Relaxed structures: Fm-3m PbTe(111) on Pnnm RuP2(010)

6 cells of PbTe(111) on 7 of RuP2(010), with [1-21] along [10-2]; the film is strained by −2.2% and −4.1% in the plane and +4.0% along its normal. The learned potential PET-MAD placed the film on the substrate, for up to three pairs of terminations. DFT then relaxed up to 6 Å on each side of the interface, with the rest of the substrate held and the rest of the film rigid, and the same atoms of each slab alone.

The interface (112 P, 36 Pb, 56 Ru and 36 Te atoms), relaxed in r2SCAN+rVV10:
240
Lattice="-5.7778 5.1046 0 -8.6668 -10.2093 0 0 0 60.48" pbc="T T F"
P -11.556 -5.914 6.877
P -8.667 -5.914 6.877
P -5.778 -5.914 6.877
P -8.667 -0.809 6.877
P -5.778 -0.809 6.877
P -2.889 -0.809 6.877
P -5.778 4.296 6.877
Ru -10.113 -7.621 7.675
Ru -7.225 -7.621 7.675
Ru -10.113 -2.517 7.675
Ru -7.225 -2.517 7.675
Ru -4.336 -2.517 7.675
Ru -7.225 2.588 7.675
Ru -4.335 2.588 7.675
P -8.667 -9.352 8.329
P -11.556 -4.248 8.329
P -8.667 -4.248 8.329
P -5.778 -4.248 8.329
P -8.667 0.857 8.329
P -5.778 0.857 8.329
P -2.889 0.857 8.329
P -10.11 -6.821 9.768
P -7.221 -6.821 9.768
P -10.11 -1.716 9.768
P -7.221 -1.716 9.768
P -4.332 -1.716 9.768
P -7.221 3.389 9.768
P -4.332 3.389 9.768
Ru -8.665 -10.207 10.54
Ru -11.554 -5.102 10.54
Ru -8.665 -5.102 10.54
Ru -5.776 -5.102 10.54
Ru -8.665 0.003 10.54
Ru -5.776 0.003 10.54
Ru -2.888 0.003 10.54
P -10.109 -8.493 11.256
P -7.22 -8.493 11.256
P -10.109 -3.389 11.256
P -7.22 -3.389 11.256
P -4.331 -3.389 11.256
P -7.22 1.716 11.256
P -4.331 1.716 11.256
P -11.556 -5.933 12.722
P -8.667 -5.933 12.722
P -5.778 -5.933 12.722
P -8.667 -0.828 12.722
P -5.778 -0.828 12.722
P -2.889 -0.828 12.722
P -5.778 4.277 12.722
Ru -10.111 -7.657 13.467
Ru -7.222 -7.657 13.467
Ru -10.111 -2.552 13.467
Ru -7.222 -2.552 13.467
Ru -4.333 -2.552 13.467
Ru -7.222 2.552 13.467
Ru -4.333 2.552 13.467
P -8.667 -9.381 14.211
P -11.556 -4.277 14.211
P -8.667 -4.277 14.211
P -5.778 -4.277 14.211
P -8.667 0.828 14.211
P -5.778 0.828 14.211
P -2.889 0.828 14.211
P -10.111 -6.829 15.668
P -7.222 -6.829 15.668
P -10.111 -1.724 15.668
P -7.222 -1.724 15.668
P -4.333 -1.724 15.668
P -7.222 3.38 15.668
P -4.333 3.38 15.668
Ru -11.556 -5.105 16.412
Ru -8.667 -5.105 16.412
Ru -5.778 -5.105 16.412
Ru -8.667 0 16.412
Ru -5.778 0 16.412
Ru -2.889 0 16.412
Ru 0 0 16.412
P -10.111 -8.485 17.157
P -7.222 -8.485 17.157
P -10.111 -3.38 17.157
P -7.222 -3.38 17.157
P -4.333 -3.38 17.157
P -7.222 1.724 17.157
P -4.333 1.724 17.157
P -11.556 -5.933 18.614
P -8.667 -5.933 18.614
P -5.778 -5.933 18.614
P -8.667 -0.828 18.614
P -5.778 -0.828 18.614
P -2.889 -0.828 18.614
P -5.778 4.277 18.614
Ru -10.111 -7.657 19.358
Ru -7.222 -7.657 19.358
Ru -10.111 -2.552 19.358
Ru -7.222 -2.552 19.358
Ru -4.333 -2.552 19.358
Ru -7.222 2.552 19.358
Ru -4.333 2.552 19.358
P -8.667 -9.381 20.102
P -11.556 -4.277 20.102
P -8.667 -4.277 20.102
P -5.778 -4.277 20.102
P -8.667 0.828 20.102
P -5.778 0.828 20.102
P -2.889 0.828 20.102
P -10.111 -6.829 21.559
P -7.222 -6.829 21.559
P -10.111 -1.724 21.559
P -7.222 -1.724 21.559
P -4.333 -1.724 21.559
P -7.222 3.38 21.559
P -4.333 3.38 21.559
Ru -11.556 -5.105 22.304
Ru -8.667 -5.105 22.304
Ru -5.778 -5.105 22.304
Ru -8.667 0 22.304
Ru -5.778 0 22.304
Ru -2.889 0 22.304
Ru 0 0 22.304
P -10.111 -8.485 23.048
P -7.222 -8.485 23.048
P -10.111 -3.38 23.048
P -7.222 -3.38 23.048
P -4.333 -3.38 23.048
P -7.222 1.724 23.048
P -4.333 1.724 23.048
P -11.553 -5.951 24.499
P -8.66 -5.952 24.505
P -5.775 -5.957 24.503
P -8.665 -0.852 24.504
P -5.778 -0.841 24.507
P -2.896 -0.84 24.508
P -5.784 4.263 24.497
Ru -10.108 -7.662 25.246
Ru -7.218 -7.668 25.246
Ru -10.108 -2.569 25.246
Ru -7.215 -2.558 25.247
Ru -7.228 2.556 25.233
Ru -4.34 2.551 25.229
Ru -4.334 -2.552 25.253
P -8.665 -9.384 25.999
P -11.557 -4.287 25.996
P -8.656 -4.286 26.002
P -5.766 -4.285 25.995
P -8.665 0.826 25.992
P -5.783 0.832 26.001
P -2.894 0.837 26.002
P -10.105 -1.72 27.447
P -1.469 -1.683 27.424
P -4.346 3.408 27.399
P -10.094 -6.824 27.454
P -7.213 -6.845 27.473
P -7.205 -1.697 27.458
P -4.335 -1.705 27.496
Ru -8.664 -10.161 28.077
Ru -11.574 -5.09 28.096
Ru -5.746 -5.061 28.07
Ru -8.648 -5.048 28.085
Ru -8.662 0.05 28.067
Ru -5.792 0.089 28.128
Ru -2.887 0.105 28.094
P -10.153 -3.4 28.897
P -7.166 -3.389 28.877
P -7.281 1.795 28.917
P -4.35 1.811 28.89
P -10.062 -8.452 28.959
P -7.226 -8.468 29.016
P -4.306 -3.37 28.997
Pb -11.587 -6.533 30.807
Pb -5.738 0.047 31.139
Pb -8.668 -2.831 31.241
Te -8.931 -5.688 32.111
Te -3.171 1.006 32.399
Te -13.552 -4.917 32.458
Te -7.663 1.849 32.535
Te -10.764 -1.278 32.669
Te -5.983 -2.428 32.772
Pb -11.076 -4.015 34.144
Pb -5.216 2.771 34.247
Pb -8.16 -0.598 34.399
Pb -9.536 -8.256 34.603
Pb -6.759 -4.866 34.694
Pb -3.739 -1.43 34.659
Te -7.088 -7.472 36.39
Te -11.453 -6.559 36.408
Te -4.247 -4.001 36.412
Te -1.248 -0.579 36.377
Te -5.683 0.262 36.446
Te -8.649 -3.139 36.497
Pb -9.036 -5.677 38.347
Pb -13.369 -4.826 38.347
Pb -6.147 -2.274 38.347
Pb -10.48 -1.423 38.347
Pb -3.258 1.129 38.347
Pb -7.591 1.98 38.347
Te -9.517 -8.229 40.3
Te -6.628 -4.826 40.3
Te -10.962 -3.975 40.3
Te -3.739 -1.423 40.3
Te -8.073 -0.572 40.3
Te -5.184 2.831 40.3
Pb -7.11 -7.378 42.254
Pb -11.443 -6.528 42.254
Pb -4.221 -3.975 42.254
Pb -8.554 -3.125 42.254
Pb -1.332 -0.572 42.254
Pb -5.665 0.279 42.254
Te -9.036 -5.677 44.207
Te -13.369 -4.826 44.207
Te -6.147 -2.274 44.207
Te -10.48 -1.423 44.207
Te -3.258 1.129 44.207
Te -7.591 1.98 44.207
Pb -9.517 -8.229 46.161
Pb -6.628 -4.826 46.161
Pb -10.962 -3.975 46.161
Pb -3.739 -1.423 46.161
Pb -8.073 -0.572 46.161
Pb -5.184 2.831 46.161
Te -7.11 -7.378 48.114
Te -11.443 -6.528 48.114
Te -4.221 -3.975 48.114
Te -8.554 -3.125 48.114
Te -1.332 -0.572 48.114
Te -5.665 0.279 48.114
Pb -9.008 -5.687 49.897
Pb -6.119 -2.284 49.897
Pb -3.23 1.12 49.897
Pb -13.305 -4.85 50.255
Pb -10.416 -1.447 50.255
Pb -7.527 1.956 50.255
Te -9.531 -8.183 52.086
Te -6.642 -4.78 52.086
Te -10.905 -3.957 52.06
Te -3.753 -1.376 52.086
Te -8.017 -0.554 52.06
Te -5.128 2.849 52.06
Pb -7.021 -7.396 53.599
Pb -4.132 -3.993 53.599
Pb -1.243 -0.59 53.599

The strained slab of Fm-3m PbTe(111) alone (36 Pb and 36 Te atoms), relaxed in r2SCAN+rVV10:
72
Lattice="-5.7778 5.1046 0 -8.6668 -10.2093 0 0 0 35.84" pbc="T T F"
Pb -11.554 -6.587 6.719
Pb -8.665 -3.184 6.719
Pb -5.777 0.22 6.719
Te -8.984 -5.85 8.133
Te -6.096 -2.447 8.133
Te -3.207 0.956 8.133
Te -13.48 -4.897 8.199
Te -10.591 -1.494 8.199
Te -7.702 1.909 8.199
Pb -11.028 -4.049 9.955
Pb -8.14 -0.646 9.955
Pb -5.251 2.757 9.955
Pb -9.557 -8.301 10.328
Pb -6.668 -4.898 10.328
Pb -3.779 -1.495 10.328
Te -7.097 -7.478 12.06
Te -11.475 -6.602 12.114
Te -4.208 -4.075 12.061
Te -8.587 -3.199 12.114
Te -1.319 -0.672 12.06
Te -5.698 0.204 12.114
Pb -9.034 -5.732 14.021
Pb -13.368 -4.881 14.021
Pb -6.146 -2.329 14.021
Pb -10.479 -1.478 14.021
Pb -3.257 1.074 14.021
Pb -7.59 1.925 14.021
Te -9.516 -8.285 15.974
Te -6.627 -4.881 15.974
Te -10.96 -4.031 15.974
Te -3.738 -1.478 15.974
Te -8.072 -0.628 15.974
Te -5.183 2.775 15.974
Pb -7.109 -7.434 17.928
Pb -11.442 -6.583 17.928
Pb -4.22 -4.031 17.928
Pb -8.553 -3.18 17.928
Pb -1.331 -0.628 17.928
Pb -5.664 0.223 17.928
Te -9.034 -5.732 19.881
Te -13.368 -4.881 19.881
Te -6.146 -2.329 19.881
Te -10.479 -1.478 19.881
Te -3.257 1.074 19.881
Te -7.59 1.925 19.881
Pb -9.516 -8.285 21.834
Pb -6.627 -4.881 21.834
Pb -10.96 -4.031 21.834
Pb -3.738 -1.478 21.834
Pb -8.072 -0.628 21.834
Pb -5.183 2.775 21.834
Te -7.109 -7.434 23.788
Te -11.442 -6.583 23.788
Te -4.22 -4.031 23.788
Te -8.553 -3.18 23.788
Te -1.331 -0.628 23.788
Te -5.664 0.223 23.788
Pb -9.007 -5.742 25.571
Pb -6.118 -2.339 25.571
Pb -3.229 1.064 25.571
Pb -13.304 -4.906 25.929
Pb -10.415 -1.503 25.929
Pb -7.526 1.9 25.929
Te -10.904 -4.012 27.734
Te -8.015 -0.609 27.734
Te -5.126 2.794 27.734
Te -9.53 -8.238 27.76
Te -6.641 -4.835 27.76
Te -3.752 -1.432 27.76
Pb -7.02 -7.452 29.273
Pb -4.131 -4.049 29.273
Pb -1.242 -0.646 29.273
